Relaxed structures: C2/m NbSb2(10-1) on I4/mcm Ta2Ni(101)

4 cells of NbSb2(10-1) on 6 of Ta2Ni(101), with [1-21] along [31-3]; the film is strained by +3.2% and +1.6% in the plane and −1.2% along its normal. The learned potential PET-MAD placed the film on the substrate, for up to three pairs of terminations. DFT then relaxed up to 6 Å on each side of the interface, with the rest of the substrate held and the rest of the film rigid, and the same atoms of each slab alone.

The interface (24 Nb, 42 Ni, 48 Sb and 84 Ta atoms), relaxed in r2SCAN+rVV10:
198
Lattice="7.3262 9.691 0 -7.6286 9.691 0 0 0 38.4" pbc="T T F"
Ta 0.196 2.824 7.266
Ta -3.618 7.669 7.266
Ta 1.367 7.669 7.266
Ta -2.447 12.515 7.266
Ta 2.538 12.515 7.266
Ta -1.277 17.36 7.266
Ta 0.081 5.347 8.229
Ta -3.733 10.193 8.229
Ta 1.252 10.193 8.229
Ta 6.237 10.193 8.229
Ta -2.562 15.038 8.229
Ta 2.422 15.038 8.229
Ni -2.341 6.028 8.47
Ni 2.644 6.028 8.47
Ni -6.155 10.874 8.47
Ni -1.17 10.874 8.47
Ni 3.815 10.874 8.47
Ni 0 15.719 8.47
Ta -2.232 3.473 8.724
Ta -6.046 8.319 8.724
Ta -1.061 8.319 8.724
Ta 3.924 8.319 8.724
Ta -4.875 13.164 8.724
Ta 0.11 13.164 8.724
Ta 0.168 2.844 10.062
Ta -3.646 7.689 10.062
Ta 1.339 7.689 10.062
Ta -2.475 12.535 10.062
Ta 2.509 12.535 10.062
Ta -1.305 17.38 10.062
Ni -3.512 5.07 10.36
Ni 1.473 5.07 10.36
Ni -7.327 9.916 10.36
Ni -2.342 9.916 10.36
Ni 2.643 9.916 10.36
Ni -1.171 14.761 10.36
Ta -1.032 5.795 10.74
Ta 3.953 5.795 10.74
Ta -4.846 10.641 10.74
Ta 0.139 10.641 10.74
Ta 5.124 10.641 10.74
Ta 1.309 15.486 10.74
Ta -2.203 3.434 11.937
Ta -6.017 8.279 11.937
Ta -1.032 8.279 11.937
Ta 3.953 8.279 11.937
Ta -4.846 13.125 11.937
Ta 0.139 13.125 11.937
Ni 0.29 4.156 12.272
Ni -3.524 9.001 12.272
Ni 1.46 9.001 12.272
Ni 6.446 9.001 12.272
Ni -2.354 13.847 12.272
Ni 2.631 13.847 12.272
Ta 0.392 1.556 12.61
Ta -3.422 6.402 12.61
Ta 1.562 6.402 12.61
Ta -2.252 11.247 12.61
Ta 2.733 11.247 12.61
Ta -1.081 16.093 12.61
Ta -0.997 5.816 13.819
Ta 3.988 5.816 13.819
Ta -4.811 10.661 13.819
Ta 0.174 10.661 13.819
Ta 5.159 10.661 13.819
Ta 1.344 15.507 13.819
Ni -0.888 3.225 14.165
Ni -4.702 8.071 14.165
Ni 0.283 8.071 14.165
Ni 5.268 8.071 14.165
Ni -3.531 12.916 14.165
Ni 1.453 12.916 14.165
Ta 1.626 3.936 14.525
Ta -2.194 8.785 14.536
Ta 2.788 8.797 14.534
Ta -1.038 13.627 14.526
Ta 3.937 13.628 14.519
Ta 0.137 18.473 14.527
Ta 0.495 1.582 15.669
Ta -3.367 6.439 15.686
Ta 1.625 6.456 15.694
Ta -2.184 11.268 15.72
Ta 2.781 11.284 15.724
Ta -1.053 16.149 15.715
Ni 5.255 11.977 16.041
Ni -0.873 7.18 16.073
Ni 4.096 7.195 16.07
Ni -4.657 11.988 16.102
Ni 0.286 11.976 16.068
Ni 1.426 16.868 16.059
Ta -0.772 4.59 16.36
Ta -3.408 14.265 16.388
Ta 1.543 14.263 16.413
Ta -4.582 9.422 16.46
Ta 0.4 9.405 16.468
Ta 5.353 9.423 16.49
Ta 1.643 3.954 17.589
Ta 3.99 13.625 17.554
Ta -0.996 13.668 17.567
Ta -2.174 8.806 17.744
Ta 0.158 18.554 17.73
Ta 2.803 8.861 17.769
Ni 2.945 6.248 17.913
Ni -2.089 6.303 17.913
Ni -0.87 11.019 18.035
Ni -5.83 11.079 18.024
Ni 0.211 16.008 17.959
Ta -0.705 2.06 18.095
Ni 4.062 11.11 18.082
Ta -4.572 7 18.171
Ta 0.539 7.006 18.256
Ta -3.269 11.603 18.329
Ta 1.543 11.707 18.262
Ta -2.243 16.727 18.273
Ta -0.744 4.671 19.18
Ta -3.39 14.23 19.225
Ta 1.459 14.386 19.294
Ta -4.702 9.392 19.608
Ta 0.385 9.438 19.589
Ta 5.316 9.595 19.574
Ni -3.276 5.256 19.665
Ni 1.77 5.234 19.809
Ni -1.004 15.049 19.888
Ni -7.044 10.277 19.99
Ni -2.238 9.925 20.136
Ni 2.816 10.081 20.203
Sb -0.959 12.506 20.204
Sb 3.155 7.341 20.302
Sb -5.268 12.394 20.269
Sb 3.292 12.554 20.303
Sb -1.451 7.266 20.359
Sb -0.257 17.371 20.407
Sb -0.912 2.493 20.81
Sb -4.685 6.775 21.099
Nb -2.794 14.931 21.78
Nb -2.46 4.947 21.914
Nb 0.679 4.89 21.858
Nb 0.527 14.841 21.939
Nb -3.001 11.803 22.161
Nb 0.99 11.835 22.171
Sb -0.968 9.683 22.501
Nb 1.063 1.941 22.567
Nb 4.469 11.634 22.565
Sb -4.71 9.508 22.687
Sb 2.627 9.54 22.704
Sb 6.41 9.481 22.81
Sb 2.836 3.931 23.562
Sb 2.669 13.589 23.618
Sb -1.166 13.447 23.657
Sb -0.897 3.64 23.878
Sb 0.829 6.608 24.211
Sb -2.801 6.6 24.261
Sb 4.597 6.68 24.259
Sb 0.732 16.353 24.306
Sb -2.882 10.648 24.876
Sb 0.81 10.66 24.887
Sb -6.592 10.538 25.108
Sb 4.549 10.528 25.105
Nb 2.663 8.447 25.494
Nb -4.691 8.451 25.497
Nb -1.01 8.517 25.455
Nb -1.164 18.15 25.586
Nb -0.967 5.344 26.192
Nb 2.772 5.344 26.192
Nb -1.118 15.035 26.192
Nb 2.62 15.035 26.192
Sb 0.918 3.223 26.738
Sb -2.972 12.914 26.738
Sb 0.767 12.914 26.738
Sb 4.506 12.914 26.738
Sb -2.863 7.17 27.45
Sb 0.875 7.17 27.45
Sb 4.614 7.17 27.45
Sb 0.724 16.861 27.45
Sb -4.79 9.998 28.056
Sb -1.052 9.998 28.056
Sb 2.687 9.998 28.056
Sb 6.426 9.998 28.056
Sb -0.95 4.337 29.053
Sb 2.789 4.337 29.053
Sb -1.101 14.028 29.053
Sb 2.638 14.028 29.053
Nb 0.945 2.083 29.346
Nb -2.945 11.774 29.346
Nb 0.794 11.774 29.346
Nb 4.533 11.774 29.346
Nb -6.644 8.686 29.864
Nb -2.905 8.686 29.864
Nb 0.833 8.686 29.864
Nb 4.572 8.686 29.864
Sb -4.771 6.751 30.714
Sb -1.032 6.751 30.714
Sb 2.707 6.751 30.714
Sb -1.183 16.442 30.714
Sb -4.805 10.546 31.232
Sb -1.066 10.546 31.232
Sb 2.673 10.546 31.232
Sb 6.411 10.546 31.232

The strained slab of C2/m NbSb2(10-1) alone (24 Nb and 48 Sb atoms), relaxed in r2SCAN+rVV10:
72
Lattice="7.3262 9.691 0 -7.6286 9.691 0 0 0 24" pbc="T T F"
Sb -0.957 3.177 6.638
Sb -4.847 12.868 6.638
Sb -1.109 12.868 6.638
Sb 2.63 12.868 6.638
Sb -4.729 7.02 7.163
Sb -0.99 7.02 7.163
Sb 2.749 7.02 7.163
Sb -1.141 16.711 7.163
Nb -2.851 5.054 7.907
Nb 0.888 5.054 7.907
Nb -3.002 14.745 7.907
Nb 0.737 14.745 7.907
Nb 0.924 1.945 8.466
Nb -2.966 11.636 8.466
Nb 0.773 11.636 8.466
Nb 4.512 11.636 8.466
Sb -4.808 9.402 8.827
Sb -1.069 9.402 8.827
Sb 2.669 9.402 8.827
Sb 6.408 9.402 8.827
Sb -0.969 3.793 9.774
Sb 2.769 3.793 9.774
Sb -1.121 13.484 9.774
Sb 2.618 13.484 9.774
Sb -2.887 6.529 10.401
Sb 0.852 6.529 10.401
Sb 4.59 6.529 10.401
Sb 0.7 16.22 10.401
Sb -6.679 10.585 11.12
Sb -2.94 10.585 11.12
Sb 0.799 10.585 11.12
Sb 4.537 10.585 11.12
Nb -4.788 8.45 11.628
Nb -1.049 8.45 11.628
Nb 2.69 8.45 11.628
Nb -1.2 18.141 11.628
Nb -1.003 5.304 12.322
Nb 2.736 5.304 12.322
Nb -1.154 14.995 12.322
Nb 2.585 14.995 12.322
Sb 0.882 3.182 12.868
Sb -3.007 12.873 12.868
Sb 0.731 12.873 12.868
Sb 4.47 12.873 12.868
Sb -2.899 7.129 13.58
Sb 0.84 7.129 13.58
Sb 4.578 7.129 13.58
Sb 0.689 16.82 13.58
Sb -4.826 9.957 14.186
Sb -1.087 9.957 14.186
Sb 2.651 9.957 14.186
Sb 6.39 9.957 14.186
Sb -0.986 4.296 15.184
Sb 2.753 4.296 15.184
Sb -1.137 13.987 15.184
Sb 2.602 13.987 15.184
Nb 0.91 2.042 15.476
Nb -2.98 11.733 15.476
Nb 0.758 11.733 15.476
Nb 4.497 11.733 15.476
Nb -6.68 8.646 15.994
Nb -2.941 8.646 15.994
Nb 0.798 8.646 15.994
Nb 4.536 8.646 15.994
Sb -4.806 6.71 16.845
Sb -1.067 6.71 16.845
Sb 2.671 6.71 16.845
Sb -1.219 16.401 16.845
Sb -4.84 10.505 17.362
Sb -1.102 10.505 17.362
Sb 2.637 10.505 17.362
Sb 6.376 10.505 17.362

The interface (24 Nb, 42 Ni, 48 Sb and 84 Ta atoms), relaxed in r2SCAN+rVV10:
198
Lattice="7.3262 9.691 0 -7.6286 9.691 0 0 0 38.4" pbc="T T F"
Ta 0.237 5.39 7.391
Ta -3.578 10.236 7.391
Ta 1.407 10.236 7.391
Ta 6.392 10.236 7.391
Ta -2.407 15.081 7.391
Ta 2.578 15.081 7.391
Ni -2.257 5.984 7.529
Ni 2.728 5.984 7.529
Ni -6.071 10.829 7.529
Ni -1.086 10.829 7.529
Ni 3.899 10.829 7.529
Ni 0.085 15.675 7.529
Ta -2.196 3.408 8.009
Ta -6.01 8.253 8.009
Ta -1.025 8.253 8.009
Ta 3.959 8.253 8.009
Ta -4.84 13.099 8.009
Ta 0.145 13.099 8.009
Ta 0.21 2.835 9.093
Ta -3.604 7.68 9.093
Ta 1.381 7.68 9.093
Ta -2.434 12.526 9.093
Ta 2.551 12.526 9.093
Ta -1.263 17.371 9.093
Ni -3.498 5.085 9.454
Ni 1.487 5.085 9.454
Ni -7.312 9.931 9.454
Ni -2.327 9.931 9.454
Ni 2.658 9.931 9.454
Ni -1.157 14.776 9.454
Ta -1.04 5.782 9.764
Ta 3.945 5.782 9.764
Ta -4.854 10.628 9.764
Ta 0.131 10.628 9.764
Ta 5.115 10.628 9.764
Ta 1.301 15.473 9.764
Ta -2.193 3.421 10.987
Ta -6.007 8.267 10.987
Ta -1.022 8.267 10.987
Ta 3.963 8.267 10.987
Ta -4.837 13.112 10.987
Ta 0.148 13.112 10.987
Ni 0.292 4.159 11.322
Ni -3.522 9.005 11.322
Ni 1.462 9.005 11.322
Ni 6.447 9.005 11.322
Ni -2.352 13.85 11.322
Ni 2.633 13.85 11.322
Ta 0.397 1.568 11.685
Ta -3.417 6.414 11.685
Ta 1.568 6.414 11.685
Ta -2.247 11.259 11.685
Ta 2.738 11.259 11.685
Ta -1.076 16.105 11.685
Ta -0.997 5.816 12.869
Ta 3.988 5.816 12.869
Ta -4.811 10.661 12.869
Ta 0.174 10.661 12.869
Ta 5.159 10.661 12.869
Ta 1.344 15.507 12.869
Ni -0.888 3.225 13.216
Ni -4.702 8.071 13.216
Ni 0.283 8.071 13.216
Ni 5.268 8.071 13.216
Ni -3.531 12.916 13.216
Ni 1.453 12.916 13.216
Ta 1.605 3.939 13.562
Ta -2.21 8.785 13.562
Ta 2.775 8.785 13.562
Ta -1.039 13.63 13.562
Ta 3.946 13.63 13.562
Ta 0.132 18.476 13.562
Ta 0.46 1.59 14.749
Ta 2.793 11.291 14.745
Ta -3.368 6.437 14.796
Ta 1.613 6.443 14.784
Ta -2.183 11.285 14.761
Ta -1.014 16.128 14.806
Ni 4.128 7.14 15.117
Ni -0.901 7.158 15.13
Ni -4.685 11.99 15.111
Ni 0.277 12.018 15.107
Ni 5.268 12.012 15.103
Ni 1.463 16.844 15.152
Ta -0.787 4.579 15.479
Ta -4.562 9.394 15.491
Ta 0.388 9.422 15.462
Ta 5.423 9.404 15.459
Ta -3.393 14.259 15.468
Ta 1.573 14.286 15.502
Ta 1.665 3.996 16.614
Ta 2.848 8.814 16.599
Ta -0.991 13.718 16.691
Ta 3.997 13.699 16.742
Ta 0.232 18.511 16.741
Ta -2.155 8.811 16.761
Ni 2.945 6.214 17.022
Ni -5.866 11.074 17.005
Ni -0.887 11.091 17.027
Ni 4.108 11.116 16.987
Ni -2.061 6.24 17.095
Ni 0.277 15.954 17.116
Ta -0.735 2.137 17.261
Ta 0.417 6.99 17.325
Ta -3.379 11.787 17.309
Ta 1.601 11.856 17.255
Ta -4.534 6.937 17.388
Ta -2.219 16.633 17.388
Ta 5.486 9.482 18.357
Ta 0.373 9.457 18.472
Ta -0.707 4.599 18.573
Ta -4.534 9.448 18.55
Ta 1.602 14.286 18.58
Ni 2.753 10.137 18.708
Ta -3.4 14.193 18.698
Ni 1.752 5.243 18.863
Ni -1.996 10.046 19.039
Ni -6.982 10.072 19.012
Ni -0.949 15.034 19.037
Ta 1.891 2.727 19.096
Ni -3.172 5.259 19.094
Ta 2.89 7.509 19.091
Ta -0.984 12.459 19.175
Ta -1.761 7.508 19.295
Ta 4.094 12.439 19.264
Ta 0.405 17.321 19.36
Sb -0.552 2.234 20.173
Sb 1.428 11.783 20.18
Sb -3.41 11.683 20.32
Sb -4.295 7.047 20.438
Sb 4.11 9.804 20.622
Sb 0.521 6.469 20.683
Sb -2.708 16.178 20.669
Sb 0.444 15.112 21.127
Nb 2.512 4.443 21.354
Nb -1.664 4.504 21.471
Nb 2.93 13.985 21.521
Nb -1.83 13.724 21.632
Nb -1.111 10.916 21.889
Nb -5.592 10.99 21.977
Sb 0.128 18.352 22.36
Sb -3.289 8.992 22.51
Nb 2.498 10.876 22.516
Nb 5.85 10.86 22.46
Sb 0.558 8.744 22.687
Sb 4.241 8.579 23.08
Sb 0.425 3.246 23.312
Sb -3.609 12.653 23.474
Sb 0.465 12.705 23.455
Sb 4.23 12.718 23.675
Sb 2.356 5.758 24.114
Sb -1.455 5.856 24.099
Sb -1.552 15.381 24.147
Sb 2.275 15.468 24.102
Sb -5.295 9.806 24.688
Sb -1.417 9.828 24.753
Sb 2.293 9.722 25.048
Sb 6.165 9.723 24.995
Nb -3.306 7.721 25.349
Nb 0.324 17.265 25.327
Nb 0.433 7.625 25.399
Nb 4.213 7.564 25.57
Nb -3.243 4.514 26.066
Nb 0.496 4.514 26.066
Nb -3.394 14.205 26.066
Nb 0.345 14.205 26.066
Sb -1.358 2.392 26.613
Sb -5.248 12.083 26.613
Sb -1.509 12.083 26.613
Sb 2.23 12.083 26.613
Sb -1.4 6.339 27.325
Sb 2.338 6.339 27.325
Sb -1.552 16.03 27.325
Sb 2.187 16.03 27.325
Sb -7.066 9.167 27.93
Sb -3.328 9.167 27.93
Sb 0.411 9.167 27.93
Sb 4.15 9.167 27.93
Sb 0.513 3.506 28.928
Sb -3.377 13.197 28.928
Sb 0.362 13.197 28.928
Sb 4.1 13.197 28.928
Nb -5.221 10.943 29.22
Nb -1.482 10.943 29.22
Nb 2.257 10.943 29.22
Nb 5.996 10.943 29.22
Nb -5.181 7.856 29.738
Nb -1.443 7.856 29.738
Nb 2.296 7.856 29.738
Nb -1.594 17.547 29.738
Sb -3.308 5.92 30.589
Sb 0.431 5.92 30.589
Sb 4.17 5.92 30.589
Sb 0.28 15.611 30.589
Sb -7.081 9.715 31.106
Sb -3.342 9.715 31.106
Sb 0.397 9.715 31.106
Sb 4.135 9.715 31.106

The interface (24 Nb, 42 Ni, 48 Sb and 84 Ta atoms), relaxed in r2SCAN+rVV10:
198
Lattice="7.3262 9.691 0 -7.6286 9.691 0 0 0 38.4" pbc="T T F"
Ni -2.27 6.182 7.126
Ni 2.715 6.182 7.126
Ni -6.085 11.028 7.126
Ni -1.1 11.028 7.126
Ni 3.885 11.028 7.126
Ni 0.071 15.873 7.126
Ta -2.203 3.496 7.623
Ta -6.017 8.342 7.623
Ta -1.032 8.342 7.623
Ta 3.953 8.342 7.623
Ta -4.846 13.188 7.623
Ta 0.138 13.188 7.623
Ta 0.212 2.803 8.672
Ta -3.602 7.649 8.672
Ta 1.383 7.649 8.672
Ta -2.432 12.494 8.672
Ta 2.553 12.494 8.672
Ta -1.261 17.34 8.672
Ni -3.513 5.083 8.908
Ni 1.472 5.083 8.908
Ni -7.327 9.928 8.908
Ni -2.342 9.928 8.908
Ni 2.643 9.928 8.908
Ni -1.171 14.774 8.908
Ta -0.955 5.798 9.17
Ta 4.03 5.798 9.17
Ta -4.769 10.643 9.17
Ta 0.216 10.643 9.17
Ta 5.201 10.643 9.17
Ta 1.386 15.489 9.17
Ta -2.192 3.443 10.496
Ta -6.006 8.288 10.496
Ta -1.021 8.288 10.496
Ta 3.964 8.288 10.496
Ta -4.835 13.134 10.496
Ta 0.15 13.134 10.496
Ni 0.294 4.166 10.817
Ni -3.521 9.012 10.817
Ni 1.464 9.012 10.817
Ni 6.449 9.012 10.817
Ni -2.35 13.857 10.817
Ni 2.635 13.857 10.817
Ta 0.4 1.552 11.185
Ta -3.414 6.398 11.185
Ta 1.57 6.398 11.185
Ta -2.244 11.243 11.185
Ta 2.741 11.243 11.185
Ta -1.073 16.089 11.185
Ta -0.997 5.816 12.366
Ta 3.988 5.816 12.366
Ta -4.811 10.661 12.366
Ta 0.174 10.661 12.366
Ta 5.159 10.661 12.366
Ta 1.344 15.507 12.366
Ni -0.888 3.225 12.712
Ni -4.702 8.071 12.712
Ni 0.283 8.071 12.712
Ni 5.268 8.071 12.712
Ni -3.531 12.916 12.712
Ni 1.453 12.916 12.712
Ta 1.605 3.939 13.059
Ta -2.21 8.785 13.059
Ta 2.775 8.785 13.059
Ta -1.039 13.63 13.059
Ta 3.946 13.63 13.059
Ta 0.132 18.476 13.059
Ta 0.434 1.589 14.268
Ta -3.38 6.435 14.268
Ta 1.605 6.435 14.268
Ta -2.21 11.28 14.268
Ta 2.775 11.28 14.268
Ta -1.039 16.126 14.268
Ni -0.874 7.145 14.614
Ni 4.102 7.15 14.623
Ni -4.715 12.009 14.608
Ni 0.327 11.998 14.611
Ni 5.27 12.006 14.649
Ni 1.461 16.842 14.614
Ta -4.593 9.418 14.938
Ta -3.444 14.263 14.946
Ta -0.793 4.572 14.983
Ta 0.435 9.393 14.955
Ta 5.383 9.423 14.979
Ta 1.605 14.262 14.984
Ta -2.147 8.844 16.1
Ta -0.991 13.664 16.062
Ta 1.617 3.998 16.203
Ta 2.856 8.813 16.195
Ta 0.176 18.512 16.163
Ta 4.006 13.693 16.256
Ni -0.846 11.072 16.435
Ni 2.925 6.199 16.515
Ni -2.061 6.267 16.539
Ni -5.88 11.1 16.513
Ni 4.1 11.068 16.544
Ni 0.313 15.91 16.512
Ta -3.383 11.837 16.812
Ta -0.736 2.107 16.917
Ta -4.552 6.925 16.861
Ta 0.456 6.949 16.858
Ta 1.668 11.883 16.93
Ta -2.199 16.61 16.853
Ta -4.558 9.454 17.908
Ta 0.494 9.505 17.973
Ta -3.388 14.209 18.034
Ta -0.848 4.629 18.147
Ta 5.373 9.413 18.073
Ni -2.155 10.229 18.267
Ta 1.651 14.366 18.329
Ni -0.799 14.858 18.27
Ni -7.051 10.139 18.396
Ni 1.68 5.288 18.504
Ni -3.217 5.403 18.536
Ni 2.914 10.16 18.477
Ta -0.747 12.338 18.571
Ta 1.88 2.757 18.745
Ta 3.062 7.367 18.702
Ta -2.245 7.719 18.698
Ta 0.425 17.248 18.71
Ta 4.248 12.307 18.758
Ta 0.184 7.192 19.711
Ta -2.029 16.188 19.78
Ta -0.621 2.052 19.945
Ta 1.597 11.86 20.114
Ta -3.134 12.062 20.135
Ta -4.611 7.261 20.181
Sb -0.942 9.96 20.399
Sb -5.309 10.145 20.412
Sb 3.259 4.966 20.688
Sb 6.326 8.999 20.716
Sb 2.55 9.121 20.708
Sb 0.071 4.581 20.813
Sb -0.409 13.968 20.805
Sb 3.339 14.174 20.76
Nb -2.235 6.619 21.443
Nb 0.292 16.526 21.735
Nb 4.376 7.217 22.022
Nb 1.252 6.801 22.051
Nb -2.961 9.868 22.351
Nb -6.78 9.9 22.642
Nb 0.739 9.968 22.607
Nb 4.503 10.092 22.618
Sb -0.955 2.463 22.888
Sb -4.819 12.073 22.883
Sb 2.534 12.169 22.943
Sb -1.221 12.106 22.959
Sb -4.746 7.843 23.293
Sb -1.011 8.003 23.658
Sb -1.258 17.826 23.882
Sb 2.67 8.315 23.994
Sb -2.828 5.363 24.363
Sb -3.041 15.088 24.376
Sb 0.669 15.065 24.377
Sb 0.906 5.32 24.453
Sb -3.023 10.997 25.059
Sb 0.932 1.362 25.181
Sb 0.727 11.074 25.198
Sb 4.508 11.084 25.228
Nb -0.953 3.495 25.667
Nb -4.833 13.173 25.679
Nb -1.176 13.193 25.661
Nb 2.598 13.207 25.659
Nb -4.754 6.609 26.338
Nb -1.015 6.608 26.338
Nb 2.724 6.608 26.338
Nb -1.166 16.3 26.338
Sb -6.639 8.73 26.884
Sb -2.9 8.73 26.884
Sb 0.839 8.73 26.884
Sb 4.577 8.73 26.884
Sb -2.857 4.783 27.596
Sb 0.881 4.783 27.596
Sb -3.009 14.474 27.596
Sb 0.73 14.474 27.596
Sb -0.93 1.955 28.201
Sb -4.82 11.646 28.201
Sb -1.081 11.646 28.201
Sb 2.657 11.646 28.201
Sb -4.771 7.616 29.199
Sb -1.032 7.616 29.199
Sb 2.707 7.616 29.199
Sb -1.183 17.307 29.199
Nb -6.666 9.87 29.491
Nb -2.927 9.87 29.491
Nb 0.811 9.87 29.491
Nb 4.55 9.87 29.491
Nb 0.924 3.266 30.01
Nb -2.966 12.957 30.01
Nb 0.772 12.957 30.01
Nb 4.511 12.957 30.01
Sb -0.95 5.202 30.86
Sb 2.789 5.202 30.86
Sb -1.101 14.893 30.86
Sb 2.637 14.893 30.86
Sb -0.916 1.407 31.378
Sb -4.806 11.098 31.378
Sb -1.067 11.098 31.378
Sb 2.672 11.098 31.378
